Relaxed structures from a DFT study of the reaction SiH2Cl2(g) → SiHCl2* + H* (dissociative adsorption) at the two atoms of one dimer (bare Si and bare Si) on clean Si0.25Ge0.75(001)-2×1

They can include metastable forms and reference structures, such as a clean host or a free molecule. Learned potentials proposed many of the starting structures, and made any amorphous part.

A slab (Cl2Ge83H34Si30), relaxed in r2SCAN+rVV10 with the first 64 atoms held:
149
Lattice="15.8444 0 0 0 15.8444 0 0 0 27.5" pbc="T T F"
H 1.981 0.81 6
H 5.942 0.81 6
H 9.903 0.81 6
H 13.864 0.81 6
H 1.981 3.152 6
H 5.942 3.152 6
H 9.903 3.152 6
H 13.864 3.152 6
H 1.981 4.771 6
H 5.942 4.809 6.032
H 9.903 4.771 6
H 13.864 4.771 6
H 1.981 7.113 6
H 5.942 7.075 6.032
H 9.903 7.113 6
H 13.864 7.113 6
H 1.981 8.732 6
H 5.942 8.732 6
H 9.903 8.732 6
H 13.864 8.77 6.032
H 13.864 11.036 6.032
H 1.981 11.074 6
H 5.942 11.074 6
H 9.903 11.074 6
H 1.981 12.731 6.032
H 5.942 12.731 6.032
H 9.903 12.693 6
H 13.864 12.693 6
H 1.981 14.997 6.032
H 5.942 14.997 6.032
H 9.903 15.035 6
H 13.864 15.035 6
Ge 1.981 1.981 7
Ge 5.942 1.981 7
Ge 9.903 1.981 7
Ge 13.864 1.981 7
Ge 1.981 5.942 7
Si 5.942 5.942 7
Ge 9.903 5.942 7
Ge 13.864 5.942 7
Ge 1.981 9.903 7
Ge 5.942 9.903 7
Ge 9.903 9.903 7
Si 13.864 9.903 7
Si 1.981 13.864 7
Si 5.942 13.864 7
Ge 9.903 13.864 7
Ge 13.864 13.864 7
Ge 0 1.981 8.401
Ge 3.961 1.981 8.401
Si 7.922 1.981 8.401
Ge 11.883 1.981 8.401
Ge 0 5.942 8.401
Si 3.961 5.942 8.401
Ge 7.922 5.942 8.401
Ge 11.883 5.942 8.401
Ge 0 9.903 8.401
Ge 3.961 9.903 8.401
Ge 7.922 9.903 8.401
Si 11.883 9.903 8.401
Ge 0 13.864 8.401
Ge 3.961 13.864 8.401
Si 7.922 13.864 8.401
Ge 11.883 13.864 8.401
Si 7.905 0.002 9.716
Si 11.907 11.86 9.735
Ge 3.99 0 9.819
Ge 11.97 0.001 9.823
Si 15.829 0.003 9.793
Ge 7.843 3.934 9.788
Ge 3.977 3.996 9.79
Ge 11.888 3.959 9.823
Ge 15.762 3.963 9.811
Ge 0.026 7.922 9.826
Ge 3.995 7.893 9.797
Ge 7.917 7.918 9.817
Ge 11.953 7.943 9.782
Ge 3.944 11.882 9.821
Ge 7.88 11.911 9.788
Si 15.817 11.882 9.777
Ge 9.843 3.94 11.125
Ge 1.942 3.986 11.11
Ge 9.954 7.942 11.135
Si 2.025 7.965 11.127
Si 1.918 11.857 11.083
Ge 9.933 11.882 11.084
Si 1.965 15.833 11.066
Ge 9.885 15.796 11.066
Ge 13.841 11.888 11.2
Ge 6.008 0 11.254
Si 13.934 0.026 11.257
Ge 13.824 3.93 11.337
Ge 5.909 3.969 11.321
Ge 5.962 7.916 11.297
Ge 13.902 7.917 11.291
Ge 5.919 11.9 11.295
Ge 1.977 1.947 12.442
Si 1.977 9.925 12.413
Si 9.925 9.926 12.441
Si 9.878 13.848 12.437
Ge 1.985 13.851 12.416
Ge 9.878 1.926 12.49
Ge 9.912 5.928 12.516
Ge 1.978 5.999 12.503
Si 13.866 1.926 12.696
Ge 5.955 9.907 12.737
Ge 13.858 9.924 12.712
Ge 13.858 13.893 12.665
Ge 5.909 1.965 12.757
Ge 13.9 5.942 12.781
Ge 5.969 5.958 12.793
Ge 5.966 13.88 12.765
Ge 11.826 1.846 14.02
Si 3.827 1.851 14.007
Ge 0.047 2.088 14.022
Ge 3.827 9.826 13.997
Ge 11.758 9.777 14.022
Ge 0.124 9.97 13.992
Ge 8.088 10.026 13.993
Ge 0.077 13.709 14.035
Si 8.077 13.765 13.985
Si 3.861 14.04 13.99
Ge 11.753 14.025 13.976
Ge 7.979 2.063 14.133
Si 0.103 5.823 14.077
Ge 8.048 5.848 14.147
Ge 3.884 6.083 14.123
Ge 11.821 6.099 14.115
Si 0.965 7.868 14.732
Ge 2.973 3.94 14.836
Ge 10.86 11.912 14.801
Ge 2.98 11.97 14.795
Ge 0.983 15.828 14.828
Si 8.927 15.825 14.761
Ge 10.952 3.961 14.873
Si 8.961 7.949 14.875
Si 8.556 11.931 15.467
Ge 3.382 0.011 15.583
Ge 0.58 3.963 15.629
Ge 3.228 7.986 15.642
Si 11.237 7.966 15.579
Ge 0.611 11.84 15.649
Ge 11.223 15.841 15.634
Ge 8.57 3.94 15.735
H 6.033 8.965 16.226
H 8.287 8.131 16.717
Si 6.86 8.282 17.232
Cl 6.187 6.395 17.561
Cl 6.963 9.347 18.95

A slab (Cl2Ge83H34Si30), relaxed in r2SCAN+rVV10 with the first 64 atoms held:
149
Lattice="15.8444 0 0 0 15.8444 0 0 0 27.5" pbc="T T F"
H 1.981 0.81 6
H 5.942 0.81 6
H 9.903 0.81 6
H 13.864 0.81 6
H 1.981 3.152 6
H 5.942 3.152 6
H 9.903 3.152 6
H 13.864 3.152 6
H 1.981 4.771 6
H 5.942 4.809 6.032
H 9.903 4.771 6
H 13.864 4.771 6
H 1.981 7.113 6
H 5.942 7.075 6.032
H 9.903 7.113 6
H 13.864 7.113 6
H 1.981 8.732 6
H 5.942 8.732 6
H 9.903 8.732 6
H 13.864 8.77 6.032
H 13.864 11.036 6.032
H 1.981 11.074 6
H 5.942 11.074 6
H 9.903 11.074 6
H 1.981 12.731 6.032
H 5.942 12.731 6.032
H 9.903 12.693 6
H 13.864 12.693 6
H 1.981 14.997 6.032
H 5.942 14.997 6.032
H 9.903 15.035 6
H 13.864 15.035 6
Ge 1.981 1.981 7
Ge 5.942 1.981 7
Ge 9.903 1.981 7
Ge 13.864 1.981 7
Ge 1.981 5.942 7
Si 5.942 5.942 7
Ge 9.903 5.942 7
Ge 13.864 5.942 7
Ge 1.981 9.903 7
Ge 5.942 9.903 7
Ge 9.903 9.903 7
Si 13.864 9.903 7
Si 1.981 13.864 7
Si 5.942 13.864 7
Ge 9.903 13.864 7
Ge 13.864 13.864 7
Ge 0 1.981 8.401
Ge 3.961 1.981 8.401
Si 7.922 1.981 8.401
Ge 11.883 1.981 8.401
Ge 0 5.942 8.401
Si 3.961 5.942 8.401
Ge 7.922 5.942 8.401
Ge 11.883 5.942 8.401
Ge 0 9.903 8.401
Ge 3.961 9.903 8.401
Ge 7.922 9.903 8.401
Si 11.883 9.903 8.401
Ge 0 13.864 8.401
Ge 3.961 13.864 8.401
Si 7.922 13.864 8.401
Ge 11.883 13.864 8.401
Si 7.905 0.002 9.716
Si 11.904 11.858 9.739
Ge 3.991 0 9.819
Ge 11.97 0.001 9.823
Si 15.83 0.003 9.792
Ge 7.844 3.932 9.783
Ge 3.978 3.994 9.788
Ge 11.89 3.959 9.822
Ge 15.764 3.962 9.81
Ge 0.025 7.922 9.826
Ge 3.995 7.894 9.799
Ge 7.912 7.922 9.814
Ge 11.948 7.945 9.786
Ge 3.945 11.881 9.822
Ge 7.88 11.912 9.788
Si 15.818 11.881 9.777
Ge 9.843 3.944 11.119
Ge 1.943 3.983 11.108
Si 2.024 7.963 11.128
Ge 9.942 7.96 11.137
Si 1.919 11.854 11.085
Ge 9.929 11.883 11.092
Si 1.966 15.831 11.066
Ge 9.884 15.803 11.065
Ge 13.842 11.885 11.202
Ge 6.01 -0.001 11.255
Si 13.936 0.024 11.256
Ge 13.828 3.928 11.337
Ge 5.911 3.964 11.314
Ge 5.964 7.917 11.3
Ge 13.901 7.916 11.293
Ge 5.921 11.899 11.296
Ge 1.981 1.945 12.442
Si 1.983 9.923 12.415
Ge 1.988 13.85 12.417
Si 9.881 13.856 12.434
Ge 9.885 1.933 12.487
Ge 9.913 5.944 12.495
Ge 1.98 5.994 12.499
Si 9.911 9.932 12.466
Si 13.872 1.923 12.697
Ge 5.959 9.91 12.744
Ge 13.87 9.92 12.719
Ge 13.863 13.89 12.664
Ge 5.917 1.965 12.757
Ge 5.976 5.95 12.784
Ge 13.916 5.94 12.783
Ge 5.969 13.88 12.766
Si 3.832 1.846 14.006
Ge 11.825 1.814 14.008
Ge 0.051 2.085 14.024
Ge 3.834 9.822 14
Ge 11.767 9.789 14.029
Ge 0.138 9.96 14.001
Ge 8.067 10.039 14.046
Ge 0.08 13.705 14.036
Si 8.084 13.771 13.984
Si 3.862 14.035 13.99
Ge 11.757 14.021 13.971
Ge 7.99 2.061 14.134
Si 0.116 5.825 14.087
Ge 8.046 5.837 14.148
Ge 3.89 6.075 14.111
Ge 11.809 6.077 14.066
Si 0.996 7.865 14.749
Ge 2.978 3.934 14.833
Si 8.968 7.94 14.782
Ge 10.859 11.918 14.812
Ge 2.983 11.964 14.798
Ge 0.986 15.824 14.829
Si 8.939 15.824 14.759
Ge 10.987 3.934 14.914
Si 11.188 7.941 15.5
Si 8.558 11.96 15.494
Ge 3.385 0.006 15.583
Ge 0.587 3.959 15.632
Ge 11.232 15.83 15.639
Ge 8.565 3.934 15.747
Ge 3.271 7.977 15.65
Ge 0.614 11.837 15.651
H 11.973 3.914 16.657
Si 11.637 4.332 18.076
H 10.607 5.377 18.089
Cl 13.377 5.026 18.852
Cl 10.999 2.66 19.024

A slab (Cl2Ge83H34Si30), relaxed in r2SCAN+rVV10 with the first 64 atoms held:
149
Lattice="15.8444 0 0 0 15.8444 0 0 0 27.5" pbc="T T F"
H 1.981 0.81 6
H 5.942 0.81 6
H 9.903 0.81 6
H 13.864 0.81 6
H 1.981 3.152 6
H 5.942 3.152 6
H 9.903 3.152 6
H 13.864 3.152 6
H 1.981 4.771 6
H 5.942 4.809 6.032
H 9.903 4.771 6
H 13.864 4.771 6
H 1.981 7.113 6
H 5.942 7.075 6.032
H 9.903 7.113 6
H 13.864 7.113 6
H 1.981 8.732 6
H 5.942 8.732 6
H 9.903 8.732 6
H 13.864 8.77 6.032
H 13.864 11.036 6.032
H 1.981 11.074 6
H 5.942 11.074 6
H 9.903 11.074 6
H 1.981 12.731 6.032
H 5.942 12.731 6.032
H 9.903 12.693 6
H 13.864 12.693 6
H 1.981 14.997 6.032
H 5.942 14.997 6.032
H 9.903 15.035 6
H 13.864 15.035 6
Ge 1.981 1.981 7
Ge 5.942 1.981 7
Ge 9.903 1.981 7
Ge 13.864 1.981 7
Ge 1.981 5.942 7
Si 5.942 5.942 7
Ge 9.903 5.942 7
Ge 13.864 5.942 7
Ge 1.981 9.903 7
Ge 5.942 9.903 7
Ge 9.903 9.903 7
Si 13.864 9.903 7
Si 1.981 13.864 7
Si 5.942 13.864 7
Ge 9.903 13.864 7
Ge 13.864 13.864 7
Ge 0 1.981 8.401
Ge 3.961 1.981 8.401
Si 7.922 1.981 8.401
Ge 11.883 1.981 8.401
Ge 0 5.942 8.401
Si 3.961 5.942 8.401
Ge 7.922 5.942 8.401
Ge 11.883 5.942 8.401
Ge 0 9.903 8.401
Ge 3.961 9.903 8.401
Ge 7.922 9.903 8.401
Si 11.883 9.903 8.401
Ge 0 13.864 8.401
Ge 3.961 13.864 8.401
Si 7.922 13.864 8.401
Ge 11.883 13.864 8.401
Si 7.904 0.002 9.716
Si 11.905 11.858 9.739
Ge 3.989 0 9.818
Ge 11.969 0.001 9.822
Si 15.828 0.003 9.793
Ge 7.845 3.934 9.787
Ge 3.977 3.995 9.787
Ge 11.892 3.958 9.822
Ge 15.762 3.963 9.81
Ge 0.024 7.922 9.826
Ge 3.995 7.894 9.797
Ge 7.918 7.918 9.817
Ge 11.951 7.944 9.783
Ge 3.944 11.881 9.822
Ge 7.88 11.911 9.789
Si 15.817 11.881 9.777
Ge 9.848 3.938 11.122
Ge 1.942 3.982 11.106
Ge 9.952 7.943 11.139
Si 2.024 7.964 11.126
Si 1.918 11.855 11.085
Ge 9.93 11.876 11.092
Si 1.964 15.831 11.065
Ge 9.885 15.796 11.065
Ge 13.841 11.889 11.202
Si 13.933 0.029 11.257
Ge 13.826 3.934 11.339
Ge 5.909 3.967 11.315
Ge 5.963 7.917 11.296
Ge 13.901 7.919 11.292
Ge 5.92 11.899 11.295
Ge 6.007 15.842 11.253
Ge 1.974 1.944 12.441
Si 1.981 9.922 12.416
Ge 1.985 13.85 12.416
Si 9.88 13.85 12.435
Ge 9.875 1.927 12.489
Ge 9.91 5.923 12.509
Ge 1.975 5.994 12.493
Si 9.91 9.921 12.457
Si 13.862 1.93 12.698
Ge 5.956 9.908 12.74
Ge 13.863 9.925 12.716
Ge 13.859 13.896 12.665
Ge 5.905 1.965 12.752
Ge 13.903 5.947 12.786
Ge 5.969 5.955 12.784
Ge 5.966 13.88 12.764
Si 3.825 1.846 14.005
Ge 11.82 1.859 14.021
Ge 0.044 2.09 14.023
Ge 3.833 9.821 13.999
Ge 11.758 9.794 14.019
Ge 0.132 9.966 14
Ge 8.076 10.028 14.019
Ge 0.077 13.711 14.034
Si 8.079 13.771 13.982
Si 3.861 14.036 13.989
Ge 11.754 14.037 13.975
Ge 7.971 2.066 14.129
Si 0.112 5.832 14.08
Ge 8.05 5.853 14.128
Ge 3.882 6.076 14.106
Ge 11.819 6.104 14.114
Si 0.993 7.871 14.748
Ge 2.972 3.936 14.829
Ge 10.857 11.927 14.798
Ge 2.983 11.964 14.796
Ge 0.981 15.83 14.828
Si 8.924 15.83 14.76
Ge 10.941 3.972 14.879
Si 8.915 7.95 14.917
Si 8.559 11.947 15.474
Ge 3.381 0.008 15.583
Ge 11.22 0.007 15.632
Ge 0.582 3.966 15.626
Ge 3.268 7.976 15.648
Si 11.22 7.979 15.551
Ge 0.613 11.843 15.648
Ge 8.552 3.945 15.726
Cl 7.904 8.055 17.318
H 9.962 6.035 17.644
Si 9.414 7.131 18.455
H 10.353 8.177 18.875
Cl 8.466 6.366 20.087
